Relaxed surfaces of MgMo9Al18Zn7Ge (P1)

Miller indices refer to the conventional cell with roughly a = 20.4 Å, b = 5.3 Å, c = 4.9 Å, alpha = 90.0°, beta = 94.6°, gamma = 82.5°. A slab's termination, or an adsorbate's site, needn't be the most stable one. Unless it was free, the lattice is the bulk crystal's, which may come from another functional.

A (100) slab (18 Al, 1 Ge, 1 Mg, 9 Mo and 7 Zn atoms), relaxed in r2SCAN with the first 20 atoms held:
36
Lattice="4.9215 0 0 -0.0021 5.3479 0 0 0 32.5795" pbc="T T F"
Mo 2.552 0.014 11.745
Al 0.095 1.356 11.811
Zn 2.549 2.688 11.814
Al 0.093 4.023 11.809
Zn 3.997 0.013 14.03
Al 1.552 1.349 14.034
Mo 4.02 2.687 14.012
Al 1.55 4.024 14.034
Mo 0.548 0.011 16.248
Al 3.009 1.349 16.261
Zn 0.545 2.685 16.267
Al 3.008 4.021 16.261
Zn 2.004 0.009 18.483
Al 4.461 1.346 18.489
Mo 2.004 2.683 18.505
Al 4.461 4.022 18.489
Mo 3.436 0.009 20.724
Al 1.002 1.347 20.709
Zn 3.49 2.683 20.735
Al 1.009 4.009 20.709
Zn 4.534 2.685 7.109
Al 2.14 1.309 7.258
Al 2.139 4.064 7.258
Mo 4.639 0.011 7.468
Al 3.613 1.36 9.511
Al 3.611 4.014 9.512
Al 1.145 0.013 9.555
Mo 1.144 2.687 9.55
Al 2.455 1.362 23.01
Mo 4.916 2.673 23.016
Al 2.445 4.012 23.014
Mg 4.917 5.345 22.962
Mo 1.507 0.051 25.134
Ge 3.963 1.257 25.284
Al 3.967 4.023 25.301
Zn 1.558 2.773 25.436

A (302) slab (90 Al, 5 Ge, 5 Mg, 45 Mo and 35 Zn atoms), relaxed in r2SCAN with the first 36 atoms held:
180
Lattice="5.3479 0 0 -0.0521 44.2401 0 0 0 23.6723" pbc="T T F"
Al 2.661 6.375 11.826
Mo 5.34 6.359 11.845
Al 1.32 8.856 11.826
Al 4.001 8.856 11.828
Zn 2.658 11.299 11.804
Mo 5.332 11.272 11.819
Al 1.319 13.739 11.815
Al 3.995 13.738 11.815
Mo -0.018 16.197 11.815
Zn 2.656 16.177 11.805
Al 1.308 18.615 11.808
Al 3.994 18.618 11.801
Mg 2.628 21.082 11.843
Mo 5.302 21.149 11.842
Zn 2.596 26.094 11.828
Al 1.3 28.507 11.842
Al 3.964 28.499 11.844
Mo 5.307 30.918 11.798
Zn 2.633 30.982 11.824
Al 1.295 33.416 11.821
Al 3.969 33.416 11.82
Mo 5.305 35.847 11.809
Zn 2.631 35.865 11.815
Al 1.292 38.304 11.805
Al 3.968 38.304 11.806
Mo -0.044 40.764 11.782
Zn 2.63 40.75 11.837
Al 1.298 43.202 11.819
Al 3.943 43.207 11.824
Zn 2.729 1.434 11.857
Mo 0.035 1.477 11.891
Al 1.318 3.893 11.851
Al 3.999 3.9 11.86
Al 1.293 23.582 11.854
Ge 3.967 23.563 11.852
Mo 5.278 26.011 11.869
Mg 2.632 23.133 6.919
Zn 2.708 3.405 7.111
Zn 2.626 42.719 7.137
Al 2.661 8.341 7.179
Zn 2.657 13.213 7.159
Zn 2.653 18.117 7.162
Zn 2.587 28.053 7.16
Zn 2.625 32.876 7.155
Zn 2.627 37.781 7.16
Al 1.306 0.996 7.295
Al 4.054 0.984 7.306
Al 1.279 5.867 7.324
Al 4.051 5.862 7.327
Al 1.274 10.844 7.305
Al 4.046 10.844 7.306
Al 1.271 15.731 7.34
Al 4.038 15.728 7.34
Al 1.254 20.623 7.326
Al 4.041 20.629 7.315
Al 1.294 25.636 7.33
Ge 4.063 25.601 7.318
Al 1.238 30.509 7.295
Al 4.003 30.496 7.305
Al 1.242 35.393 7.337
Al 4.009 35.395 7.336
Al 1.246 40.299 7.321
Al 4.009 40.297 7.323
Mo -0.046 42.776 7.412
Mo 5.336 8.39 7.487
Mo 5.331 13.308 7.477
Mo 5.325 18.218 7.469
Mo 5.308 23.203 7.506
Mo 5.297 28.055 7.544
Mo 5.298 32.975 7.476
Mo 5.302 37.88 7.459
Mo 0.03 3.456 7.564
Al 1.313 17.219 9.547
Al 3.992 17.219 9.546
Mo 2.654 19.648 9.521
Al 1.313 22.148 9.527
Al 3.996 22.14 9.532
Al 1.291 31.996 9.55
Al 1.29 36.887 9.549
Al 3.967 36.887 9.549
Al 1.294 41.787 9.526
Al 3.959 41.782 9.531
Mo 2.657 0.047 9.592
Mg 5.331 0.012 9.614
Ge 1.319 2.466 9.596
Al 3.976 2.491 9.577
Mo 2.639 4.901 9.62
Zn 5.302 5.021 9.601
Al 1.315 7.404 9.567
Al 4.001 7.412 9.563
Mo 2.659 9.822 9.555
Zn 5.333 9.884 9.592
Al 1.319 12.315 9.553
Al 3.995 12.315 9.554
Mo 2.655 14.746 9.553
Zn 5.329 14.768 9.604
Zn -0.02 19.695 9.614
Zn 0.029 24.644 9.613
Mo 2.686 24.599 9.626
Al 3.964 27.04 9.581
Al 1.299 27.061 9.598
Mo 2.622 29.504 9.597
Al 5.295 29.526 9.595
Al 3.961 31.996 9.55
Mo 2.627 34.414 9.56
Zn 5.301 34.439 9.598
Zn -0.045 39.337 9.591
Mo 2.629 39.335 9.551
Zn 5.337 7.813 14.048
Zn -0.015 12.71 14.019
Zn -0.02 17.616 14.049
Zn 5.303 32.368 14.021
Zn 5.303 37.274 14.025
Ge 1.321 0.406 14.124
Al 3.983 0.423 14.146
Mo 2.64 2.871 14.113
Zn 5.306 2.911 14.072
Al 1.321 5.339 14.112
Al 4.004 5.346 14.114
Mo 2.662 7.785 14.058
Al 1.322 10.262 14.082
Al 3.999 10.261 14.083
Mo 2.659 12.71 14.07
Al 1.319 15.162 14.072
Al 3.994 15.159 14.069
Mo 2.654 17.632 14.074
Al 1.318 20.054 14.118
Al 4.005 20.064 14.115
Zn 0.037 22.473 14.092
Mo 2.693 22.597 14.131
Al 1.298 24.992 14.135
Al 3.969 24.989 14.116
Mo 2.626 27.46 14.089
Al 5.298 27.458 14.067
Al 1.293 29.933 14.094
Al 3.959 29.932 14.092
Mo 2.629 32.381 14.08
Al 1.29 34.826 14.078
Al 3.968 34.826 14.077
Mo 2.628 37.296 14.073
Al 1.294 39.716 14.08
Al 3.956 39.708 14.084
Mo 2.608 42.238 14.091
Mg 5.279 42.165 14.056
Mo 5.341 4.334 16.196
Mo 5.336 9.255 16.17
Mo -0.016 14.151 16.154
Mo -0.015 19.117 16.172
Mo 5.272 23.967 16.17
Mo 5.296 28.902 16.153
Mo 5.302 33.825 16.159
Mo 5.301 38.741 16.157
Mo -0.018 43.698 16.203
Al 1.272 6.862 16.323
Al 4.053 6.865 16.326
Al 1.275 11.748 16.291
Al 4.044 11.746 16.292
Al 1.267 16.615 16.308
Al 4.049 16.622 16.292
Al 1.241 31.411 16.307
Al 4.009 31.414 16.306
Al 1.244 36.317 16.293
Al 4.012 36.316 16.291
Al 1.293 1.874 16.389
Al 4.062 1.894 16.397
Al 1.3 21.611 16.368
Ge 4.078 21.558 16.373
Al 1.229 26.502 16.374
Al 3.997 26.482 16.375
Al 1.248 41.214 16.36
Al 4.001 41.215 16.353
Al 2.664 4.373 16.485
Zn 2.661 9.353 16.48
Zn 2.659 14.246 16.466
Zn 2.583 24.161 16.489
Zn 2.624 29.017 16.503
Zn 2.628 33.926 16.465
Zn 2.626 38.836 16.478
Zn 2.663 43.714 16.603
Mg 2.641 19.136 16.757

A (-221) slab (90 Al, 5 Ge, 5 Mg, 45 Mo and 35 Zn atoms), relaxed in r2SCAN with the first 36 atoms held:
180
Lattice="11.2038 0 0 5.274 21.1282 0 0 0 23.6922" pbc="T T F"
Mo 3.818 2.112 11.819
Al 6.613 2.054 11.845
Al 5.321 4.448 11.838
Ge 10.918 4.431 11.846
Zn 6.866 6.817 11.779
Mo 12.409 6.774 11.836
Al 2.777 9.148 11.84
Al 8.371 9.14 11.837
Al 11.188 9.129 11.84
Mo 9.917 11.434 11.848
Zn 4.317 11.499 11.827
Al 7.113 11.495 11.828
Al 12.717 11.498 11.834
Al 5.832 13.827 11.838
Zn 8.647 13.82 11.832
Al 11.433 13.827 11.838
Mo 14.228 13.806 11.849
Mo 7.353 16.147 11.848
Al 4.551 16.159 11.844
Al 10.153 16.159 11.846
Zn 12.956 16.165 11.842
Al 8.876 18.492 11.849
Mo 11.673 18.507 11.846
Mo 16.018 20.83 11.844
Al 1.027 2.055 11.87
Mg 9.394 2.059 11.85
Zn 2.542 4.445 11.913
Mo 8.123 4.493 11.887
Al 4.032 6.785 11.856
Al 9.635 6.772 11.85
Mo 5.567 9.127 11.857
Zn 6.072 18.487 11.852
Al 14.478 18.493 11.85
Al 7.591 20.819 11.861
Zn 10.367 20.848 11.866
Al 13.18 20.817 11.855
Mg 6.84 0.702 6.914
Zn 4.23 5.398 7.106
Zn 11.202 3.033 7.176
Al 8.629 7.727 7.192
Zn 12.882 10.05 7.187
Zn 6.012 12.379 7.195
Zn 10.328 14.73 7.194
Zn 14.65 17.063 7.212
Zn 7.759 19.428 7.186
Al 4.001 0.725 7.309
Al 9.692 0.665 7.295
Al 2.79 3.023 7.295
Ge 8.329 3.125 7.309
Al 1.45 5.435 7.336
Al 11.465 7.711 7.287
Al 5.773 7.778 7.331
Al 4.572 10.05 7.337
Al 10.144 10.122 7.315
Al 10.625 19.39 7.341
Mo 1.251 0.7 7.438
Al 7.08 5.342 7.379
Al 8.901 12.377 7.368
Al 3.246 12.457 7.35
Al 13.215 14.719 7.372
Al 7.558 14.802 7.371
Al 6.33 17.073 7.379
Al 11.874 17.135 7.387
Al 4.987 19.499 7.374
Mo 9.864 5.416 7.519
Mo 7.395 10.05 7.499
Mo 11.695 12.441 7.506
Mo 4.817 14.776 7.5
Mo 9.124 17.113 7.496
Mo 13.464 19.44 7.471
Mo 5.562 3.122 7.57
Mo 3.057 7.755 7.556
Mo 8.131 1.411 9.53
Al 10.953 1.372 9.545
Mg 2.547 1.389 9.619
Al 5.386 1.361 9.558
Ge 4.055 3.74 9.594
Mo 1.245 3.799 9.644
Al 9.663 3.753 9.557
Al 2.78 6.087 9.585
Mo 5.557 6.083 9.6
Al 8.394 6.103 9.602
Zn 11.231 6.145 9.558
Al 4.33 8.443 9.628
Mo 9.905 8.435 9.62
Al 7.131 8.453 9.57
Al 12.714 8.451 9.571
Mo 3.053 10.764 9.591
Al 5.865 10.806 9.569
Zn 8.669 10.802 9.613
Al 11.453 10.807 9.566
Al 4.573 13.143 9.578
Mo 7.364 13.12 9.588
Al 10.184 13.141 9.584
Zn 12.996 13.13 9.624
Zn 6.101 15.479 9.629
Al 8.896 15.481 9.587
Mo 11.689 15.462 9.592
Al 14.503 15.479 9.587
Mo 4.807 17.82 9.59
Al 7.624 17.816 9.591
Zn 10.421 17.817 9.628
Al 13.223 17.827 9.589
Mo 9.145 20.139 9.58
Al 6.33 20.152 9.574
Al 11.943 20.158 9.552
Zn 14.72 20.188 9.62
Zn 6.927 3.771 9.673
Zn 2.484 7.472 14.026
Zn 0.757 0.417 14.083
Al 3.557 0.382 14.119
Mo 6.41 0.393 14.104
Al 9.191 0.382 14.13
Mg 5.046 2.757 14.074
Mo 10.715 2.806 14.129
Ge 6.579 5.116 14.129
Zn 9.383 5.117 14.127
Al 12.184 5.13 14.15
Mo 3.788 5.182 14.134
Mo 8.073 7.449 14.087
Al 5.287 7.458 14.121
Al 10.881 7.467 14.11
Al 4.014 9.815 14.103
Al 6.831 9.797 14.057
Al 9.632 9.818 14.113
Mo 12.434 9.81 14.069
Mo 5.568 12.128 14.097
Al 8.361 12.165 14.094
Zn 11.157 12.156 14.059
Al 13.962 12.166 14.092
Zn 4.293 14.487 14.054
Al 7.08 14.501 14.101
Mo 9.89 14.494 14.101
Al 12.685 14.49 14.1
Al 5.805 16.833 14.103
Zn 8.608 16.837 14.06
Al 11.405 16.836 14.103
Mo 14.219 16.835 14.103
Mo 7.337 19.19 14.104
Al 10.134 19.171 14.109
Zn 12.927 19.172 14.067
Al 15.727 19.175 14.106
Al 7.9 2.745 14.161
Al 2.261 2.76 14.17
Mo 8.085 10.487 16.146
Mo 2.093 1.079 16.21
Mo 6.386 3.518 16.204
Mo 10.67 5.875 16.186
Mo 3.734 8.159 16.175
Mo 12.455 12.795 16.194
Mo 5.565 15.189 16.19
Mo 9.896 17.521 16.194
Mo 14.213 19.88 16.196
Al 4.875 1.152 16.348
Al 12.214 8.14 16.324
Al 5.365 10.471 16.343
Al 9.679 12.815 16.318
Al 4.064 12.914 16.324
Al 8.374 15.241 16.318
Al 14.023 15.16 16.316
Al 7.143 17.505 16.318
Al 12.698 17.582 16.321
Al 11.471 19.849 16.331
Al 5.812 19.929 16.314
Al 10.495 1.054 16.367
Al 3.647 3.466 16.435
Al 9.156 3.54 16.396
Al 7.922 5.806 16.396
Ge 2.247 5.907 16.409
Al 6.57 8.209 16.375
Al 10.887 10.556 16.361
Zn 7.737 1.165 16.514
Zn 9.451 8.21 16.508
Al 13.733 10.503 16.48
Zn 6.923 12.892 16.5
Zn 11.269 15.219 16.48
Zn 15.578 17.58 16.493
Zn 8.713 19.912 16.489
Zn 5.176 5.884 16.594
Mg 12.022 3.487 16.776

A (42-1) slab (90 Al, 5 Ge, 5 Mg, 45 Mo and 35 Zn atoms), relaxed in r2SCAN with the first 36 atoms held:
180
Lattice="11.2001 0 0 -5.2979 21.1442 0 0 0 23.6393" pbc="T T F"
Mo 2.244 1.809 11.797
Al 5.068 1.798 11.814
Zn 7.893 1.827 11.82
Al 10.67 1.802 11.828
Al 0.751 4.174 11.834
Mg 3.566 4.181 11.845
Al 6.363 4.161 11.81
Mo 9.141 4.235 11.814
Zn -0.713 6.529 11.777
Al 2.04 6.57 11.824
Mo 4.89 6.586 11.784
Ge 7.645 6.553 11.832
Al 3.334 8.904 11.828
Al 8.926 8.895 11.835
Zn 6.063 8.957 11.819
Al 1.78 11.249 11.808
Mo 7.403 11.244 11.818
Al -1.011 11.263 11.818
Al 4.589 11.267 11.806
Zn -2.553 13.62 11.794
Al 0.249 13.617 11.8
Mo 3.048 13.554 11.816
Al 5.853 13.617 11.794
Mo -1.262 15.928 11.813
Al 1.531 15.948 11.802
Zn 4.317 15.942 11.796
Al 7.131 15.949 11.803
Al -2.789 18.281 11.805
Zn 0.008 18.287 11.803
Al 2.81 18.282 11.807
Mo 5.61 18.269 11.809
Zn -4.311 20.61 11.811
Al -1.514 20.615 11.807
Mo 1.289 20.631 11.804
Al 4.087 20.616 11.806
Mo 0.529 8.909 11.862
Mg 6.157 2.797 6.882
Zn 1.908 5.135 7.08
Zn 10.512 0.41 7.159
Zn 8.687 7.563 7.16
Al 4.329 9.834 7.184
Zn 0.079 12.162 7.154
Zn 6.947 14.491 7.158
Zn 2.638 16.844 7.159
Zn -1.687 19.175 7.17
Al 7.628 0.352 7.309
Al 2.061 0.47 7.332
Al 3.292 2.736 7.279
Al 8.983 2.823 7.296
Ge -0.997 5.1 7.295
Al 4.63 5.237 7.296
Al 0.273 7.515 7.293
Al 5.897 7.458 7.311
Al 1.493 9.802 7.282
Al 7.172 9.895 7.294
Al -2.814 12.161 7.308
Al 2.815 12.228 7.287
Al 4.061 14.488 7.333
Al -1.485 14.569 7.317
Al -0.252 16.83 7.336
Al 5.405 16.916 7.333
Al -4.564 19.188 7.337
Al 1.086 19.242 7.346
Mo 4.8 0.402 7.432
Mo 0.523 2.84 7.421
Mo 7.462 5.201 7.476
Mo 3.055 7.524 7.536
Mo -1.299 9.874 7.529
Mo 5.562 12.166 7.471
Mo 1.269 14.553 7.472
Mo -3.055 16.889 7.464
Mo 3.84 19.232 7.457
Al 0.727 1.13 9.537
Al 6.319 1.141 9.514
Mo 9.116 1.116 9.537
Al 2.03 3.478 9.518
Mo 4.833 3.53 9.508
Al 7.591 3.485 9.52
Al 0.244 10.581 9.544
Al 1.513 12.927 9.535
Al 7.096 12.923 9.536
Al -2.812 15.26 9.543
Al 2.781 15.259 9.548
Al -1.538 17.597 9.549
Al 4.067 17.6 9.548
Mo -3.047 19.938 9.549
Zn 3.545 1.158 9.579
Mg -0.782 3.508 9.611
Mo 0.563 5.893 9.551
Ge 3.308 5.863 9.563
Zn 6.132 5.857 9.557
Al 8.906 5.871 9.554
Al -1.013 8.217 9.562
Al 4.582 8.209 9.568
Mo 7.392 8.215 9.625
Zn 1.696 8.284 9.589
Al -2.572 10.56 9.602
Mo 3.058 10.554 9.595
Al 5.836 10.568 9.551
Mo -1.293 12.88 9.56
Zn 4.293 12.92 9.583
Zn -0.032 15.247 9.588
Mo 5.599 15.238 9.553
Zn -4.338 17.596 9.591
Mo 1.275 17.579 9.554
Al -0.257 19.946 9.55
Zn 2.542 19.937 9.588
Al 5.341 19.934 9.55
Zn 5.334 0.156 14.026
Zn 1.029 2.529 14.036
Zn 3.666 7.207 14.014
Mo 9.225 7.281 14.038
Zn -0.762 9.624 14.041
Mo 0.532 11.935 14.042
Al 6.135 11.919 14.029
Zn 1.805 14.282 14.026
Zn -2.532 16.612 14.017
Zn 4.355 18.962 14.02
Al 2.535 0.16 14.063
Al 8.126 0.154 14.067
Mo 10.92 0.175 14.063
Al 3.804 2.497 14.097
Mo 6.575 2.508 14.063
Al 9.415 2.501 14.078
Al -0.486 4.875 14.131
Mo 2.254 4.935 14.13
Al 5.095 4.863 14.114
Mg 7.914 4.886 14.064
Ge 0.786 7.227 14.138
Al 6.383 7.259 14.116
Al 2.066 9.583 14.084
Mo 4.868 9.588 14.083
Al 7.683 9.59 14.106
Al -2.252 11.948 14.077
Al 3.33 11.944 14.083
Al -0.995 14.292 14.057
Al 4.604 14.287 14.061
Mo 7.393 14.252 14.063
Al 0.279 16.618 14.062
Mo 3.073 16.619 14.065
Al 5.881 16.626 14.064
Al -4.044 18.959 14.064
Mo -1.255 18.962 14.063
Al 1.559 18.963 14.062
Mo 2.352 7.96 16.11
Mo 4.877 12.609 16.115
Mo 4.046 0.864 16.154
Mo -0.301 3.194 16.162
Mo 6.569 5.627 16.193
Mo -1.99 10.324 16.176
Mo 0.508 14.932 16.157
Mo -3.805 17.316 16.152
Mo 3.068 19.65 16.153
Al 6.789 0.833 16.29
Al 1.243 0.909 16.273
Al 2.483 3.162 16.317
Al 8.109 3.26 16.329
Al 3.835 5.651 16.323
Al 0.761 10.268 16.341
Al 7.58 12.586 16.312
Al 2.062 12.69 16.339
Al 3.282 14.94 16.282
Al -2.302 15.044 16.285
Al -1.061 17.291 16.277
Al 4.588 17.368 16.28
Al 5.818 19.633 16.278
Al 0.266 19.711 16.279
Zn 9.544 0.901 16.444
Al 9.326 5.563 16.389
Ge 5.065 7.898 16.373
Al -0.484 8.035 16.37
Al 6.364 10.283 16.365
Zn 1.697 17.351 16.443
Zn 5.252 3.27 16.493
Zn 7.935 7.985 16.488
Zn 3.461 10.379 16.455
Al -0.761 12.644 16.461
Zn 6.039 15.017 16.465
Zn -2.615 19.708 16.452
Mg 0.98 5.604 16.815
